Relaxed structures: Pm-3n Nb3Ge(100) on Fm-3m CaO(100)

2 cells of Nb3Ge(100) on 5 of CaO(100), with [01-1] along [01-3]; the film is strained by +4.4% and +4.4% in the plane and −2.7% along its normal. The learned potential PET-MAD placed the film on the substrate, for up to three pairs of terminations. DFT then relaxed up to 6 Å on each side of the interface, with the rest of the substrate held and the rest of the film rigid, and the same atoms of each slab alone.

The interface (40 Ca, 10 Ge, 30 Nb and 40 O atoms), relaxed in r2SCAN+rVV10:
120
Lattice="3.3892 6.7783 0 -6.7783 3.3892 0 0 0 43.2" pbc="T T F"
Ca -1.694 1.692 6.64
Ca -5.083 5.081 6.64
Ca -1.694 5.081 6.64
Ca 1.696 5.081 6.64
Ca -1.694 8.47 6.64
O -3.39 3.386 6.671
O -0.001 3.386 6.671
O -3.39 6.775 6.671
O -0.001 6.775 6.671
O 3.389 6.775 6.671
O -1.695 1.694 9.016
Ca -6.778 3.388 9.006
Ca -3.389 3.388 9.006
Ca 0.001 3.388 9.006
O -5.085 5.084 9.016
O -1.695 5.084 9.016
O 1.694 5.084 9.016
Ca -3.389 6.777 9.006
Ca 0.001 6.777 9.006
O -1.695 8.473 9.016
O 0 0 11.398
Ca -1.695 1.695 11.398
O -3.389 3.389 11.398
O 0 3.389 11.398
Ca -5.084 5.084 11.398
Ca -1.695 5.084 11.398
Ca 1.695 5.084 11.398
O -3.389 6.778 11.398
O 0 6.778 11.398
Ca -1.695 8.473 11.398
Ca 0 0 13.794
O -1.695 1.695 13.794
Ca -3.389 3.389 13.794
Ca 0 3.389 13.794
O -5.084 5.084 13.794
O -1.695 5.084 13.794
O 1.695 5.084 13.794
Ca -3.389 6.778 13.794
Ca 0 6.778 13.794
O -1.695 8.473 13.794
O 0 0 16.191
Ca -1.695 1.695 16.191
O -3.389 3.389 16.191
O 0 3.389 16.191
Ca -5.084 5.084 16.191
Ca -1.695 5.084 16.191
Ca 1.695 5.084 16.191
O -3.389 6.778 16.191
O 0 6.778 16.191
Ca -1.695 8.473 16.191
Ca 0 0 18.587
O -1.695 1.695 18.587
Ca -3.389 3.389 18.587
Ca 0 3.389 18.587
O -5.084 5.084 18.587
O -1.695 5.084 18.587
O 1.695 5.084 18.587
Ca -3.389 6.778 18.587
Ca 0 6.778 18.587
O -1.695 8.473 18.587
Ca -1.683 8.479 20.945
O 0.015 0.036 21.001
Ca -1.687 1.68 20.995
O -3.389 3.394 21.011
O -0.013 3.354 21.006
Ca -5.092 5.098 20.993
Ca -1.708 5.078 20.953
Ca 1.696 5.083 20.951
O -3.401 6.763 20.966
O 0.008 6.787 20.96
O -1.722 5.087 23.233
O 1.687 5.088 23.18
O -1.658 8.464 23.202
Ca -0.081 6.698 23.342
Ca -3.401 3.398 23.408
Ca -0.015 3.536 23.429
Ca -3.311 6.866 23.366
Ca -3.366 10.011 23.433
O -1.703 1.632 23.493
O -5.065 5.141 23.54
Nb -1.867 1.481 25.539
Nb -4.944 5.346 25.604
Ge -3.556 3.22 26.794
Ge 1.748 4.811 26.775
Nb -1.501 5.352 26.812
Nb -2.16 7.832 26.9
Nb -6.527 3.645 26.978
Nb -0.399 2.906 27.073
Nb 0.631 7.362 27.897
Nb -4.196 5.711 28.037
Nb -4.815 2.73 29.292
Nb -2.191 3.598 29.315
Nb 0.293 4.549 29.3
Ge -1.787 6.556 29.331
Nb -3.874 8.655 29.33
Ge -0.104 1.457 29.41
Nb -4.337 5.743 30.541
Nb 0.727 7.379 30.513
Nb -0.545 2.757 31.8
Ge -3.503 3.163 31.797
Nb -6.469 3.572 31.799
Ge 1.581 4.857 31.797
Nb -1.385 5.266 31.799
Nb -2.239 7.841 31.8
Nb -4.353 5.703 33.076
Nb 0.731 7.398 33.076
Ge -0.117 1.468 34.202
Ge -1.812 6.551 34.202
Nb -4.79 2.736 34.302
Nb -2.221 3.591 34.31
Nb 0.294 4.431 34.302
Nb -3.916 8.675 34.31
Nb -4.358 5.709 35.719
Nb 0.726 7.404 35.719
Nb -0.536 2.669 36.606
Nb -6.511 3.651 36.608
Nb -1.427 5.345 36.608
Nb -2.23 7.753 36.606
Ge -3.511 3.164 36.689
Ge 1.573 4.859 36.689

The strained slab of Pm-3n Nb3Ge(100) alone (10 Ge and 30 Nb atoms), relaxed in r2SCAN+rVV10:
40
Lattice="3.3892 6.7783 0 -6.7783 3.3892 0 0 0 25.6" pbc="T T F"
Nb -4.931 5.522 7.252
Nb 1.297 7.611 7.253
Ge -3.513 3.183 8.395
Ge 1.571 4.876 8.403
Nb -0.537 2.74 8.603
Nb -6.487 3.62 8.604
Nb -1.406 5.331 8.565
Nb -2.229 7.808 8.565
Nb -4.274 5.755 9.577
Nb 0.638 7.388 9.577
Nb -4.814 2.736 10.937
Nb -2.21 3.627 10.937
Nb 0.263 4.451 10.938
Nb -3.897 8.688 10.938
Ge -0.122 1.487 11.02
Ge -1.817 6.571 10.988
Nb -4.368 5.719 12.203
Nb 0.734 7.419 12.203
Nb -0.549 2.774 13.43
Ge -3.508 3.179 13.427
Nb -6.474 3.589 13.429
Ge 1.576 4.874 13.427
Nb -1.39 5.283 13.429
Nb -2.244 7.858 13.43
Nb -4.358 5.72 14.706
Nb 0.726 7.415 14.706
Ge -0.122 1.484 15.832
Ge -1.816 6.568 15.832
Nb -4.795 2.753 15.932
Nb -2.226 3.608 15.94
Nb 0.289 4.448 15.932
Nb -3.921 8.692 15.94
Nb -4.362 5.726 17.349
Nb 0.721 7.42 17.349
Nb -0.54 2.686 18.236
Nb -6.515 3.668 18.238
Nb -1.432 5.362 18.238
Nb -2.235 7.77 18.236
Ge -3.516 3.181 18.319
Ge 1.568 4.876 18.319

The interface (40 Ca, 10 Ge, 30 Nb and 40 O atoms), relaxed in r2SCAN+rVV10:
120
Lattice="3.3892 6.7783 0 -6.7783 3.3892 0 0 0 44.8" pbc="T T F"
Ca -1.694 1.692 7.203
O -3.39 3.386 7.234
O -0.001 3.386 7.234
Ca -5.083 5.081 7.203
Ca -1.694 5.081 7.203
Ca 1.696 5.081 7.203
O -3.39 6.775 7.234
O -0.001 6.775 7.234
O 3.389 6.775 7.234
Ca -1.694 8.47 7.203
O -1.695 1.694 9.578
Ca -6.778 3.388 9.569
Ca -3.389 3.388 9.569
Ca 0.001 3.388 9.569
O -5.085 5.084 9.578
O -1.695 5.084 9.578
O 1.694 5.084 9.578
Ca -3.389 6.777 9.569
Ca 0.001 6.777 9.569
O -1.695 8.473 9.578
O 0 0 11.96
Ca -1.695 1.695 11.96
O -3.389 3.389 11.96
O 0 3.389 11.96
Ca -5.084 5.084 11.96
Ca -1.695 5.084 11.96
Ca 1.695 5.084 11.96
O -3.389 6.778 11.96
O 0 6.778 11.96
Ca -1.695 8.473 11.96
Ca 0 0 14.357
O -1.695 1.695 14.357
Ca -3.389 3.389 14.357
Ca 0 3.389 14.357
O -5.084 5.084 14.357
O -1.695 5.084 14.357
O 1.695 5.084 14.357
Ca -3.389 6.778 14.357
Ca 0 6.778 14.357
O -1.695 8.473 14.357
O 0 0 16.753
Ca -1.695 1.695 16.753
O -3.389 3.389 16.753
O 0 3.389 16.753
Ca -5.084 5.084 16.753
Ca -1.695 5.084 16.753
Ca 1.695 5.084 16.753
O -3.389 6.778 16.753
O 0 6.778 16.753
Ca -1.695 8.473 16.753
Ca 0 0 19.15
O -1.695 1.695 19.15
Ca -3.389 3.389 19.15
Ca 0 3.389 19.15
O -5.084 5.084 19.15
O -1.695 5.084 19.15
O 1.695 5.084 19.15
Ca -3.389 6.778 19.15
Ca 0 6.778 19.15
O -1.695 8.473 19.15
Ca -1.656 1.696 21.481
O -6.768 3.389 21.526
O -3.376 3.429 21.535
O -0.021 6.744 21.51
Ca -1.709 8.489 21.484
O 0.051 3.406 21.591
Ca -5.075 5.067 21.558
Ca -1.687 5.065 21.572
Ca 1.676 5.102 21.578
O -3.421 6.752 21.59
O -1.625 1.7 23.652
O -1.712 8.484 23.688
Ca -3.332 3.211 23.94
Ca -0.029 6.925 23.863
Ca 3.372 6.766 24.032
Ca -3.356 6.889 23.958
Ca 0.018 3.297 24.104
O 1.553 5.214 24.115
O -1.707 5.052 24.17
O -4.948 4.982 24.25
Nb -4.553 4.744 26.317
Nb -1.654 5.125 26.281
Nb 1.064 5.657 26.375
Ge -1.751 1.721 26.559
Ge -3.616 7.215 26.751
Nb -0.944 7.798 27.259
Nb -3.166 9.878 27.32
Nb 0.472 3.041 27.535
Nb -2.43 3.417 28.828
Ge -0.406 5.517 28.86
Nb 2.334 4.984 29.039
Nb -3.127 5.983 29.008
Nb 1.563 7.563 29.026
Ge -5.093 4.145 29.084
Nb -1.179 8.128 29.991
Nb 0.451 3.005 30.172
Ge -2.01 2.183 31.434
Nb -6.689 3.452 31.43
Nb -4.112 4.3 31.434
Nb -1.605 5.146 31.43
Nb 0.972 5.995 31.434
Ge -3.705 7.266 31.434
Nb 0.529 3.03 32.692
Nb -1.165 8.114 32.692
Ge -5.401 3.876 33.854
Ge -0.317 5.571 33.854
Nb -1.582 0.883 33.969
Nb -2.447 3.48 33.967
Nb -3.276 5.967 33.969
Nb -4.142 8.564 33.967
Nb 0.531 3.03 35.261
Nb -1.164 8.113 35.261
Nb -6.632 3.47 36.336
Nb -4.168 4.293 36.337
Nb -1.549 5.165 36.336
Nb 0.916 5.988 36.337
Ge -2.012 2.183 36.449
Ge -3.707 7.266 36.449
Nb 0.53 3.029 37.592
Nb -1.165 8.113 37.592

The strained slab of Pm-3n Nb3Ge(100) alone (10 Ge and 30 Nb atoms), relaxed in r2SCAN+rVV10:
40
Lattice="3.3892 6.7783 0 -6.7783 3.3892 0 0 0 25.6" pbc="T T F"
Ge -1.947 2.115 7.29
Ge -3.642 7.199 7.29
Nb -6.528 3.413 7.377
Nb -4.144 4.204 7.377
Nb -1.444 5.108 7.377
Nb 0.94 5.899 7.377
Nb 0.594 2.962 8.229
Nb -1.1 8.046 8.229
Nb -1.512 0.813 9.711
Nb -2.39 3.438 9.701
Nb -3.206 5.896 9.711
Nb -4.085 8.522 9.701
Ge -5.341 3.826 9.776
Ge -0.257 5.52 9.776
Nb 0.59 2.975 10.914
Nb -1.105 8.059 10.914
Ge -1.952 2.129 12.17
Nb -6.631 3.398 12.166
Nb -4.054 4.246 12.169
Nb -1.547 5.093 12.166
Nb 1.03 5.941 12.169
Ge -3.647 7.213 12.17
Nb 0.587 2.976 13.428
Nb -1.107 8.06 13.428
Ge -5.343 3.822 14.59
Ge -0.259 5.517 14.59
Nb -1.524 0.829 14.705
Nb -2.389 3.426 14.703
Nb -3.219 5.913 14.705
Nb -4.084 8.51 14.703
Nb 0.588 2.976 15.996
Nb -1.106 8.06 15.996
Nb -6.575 3.417 17.071
Nb -4.11 4.24 17.073
Nb -1.491 5.111 17.071
Nb 0.974 5.934 17.073
Ge -1.954 2.129 17.185
Ge -3.649 7.213 17.185
Nb 0.588 2.976 18.328
Nb -1.107 8.059 18.328
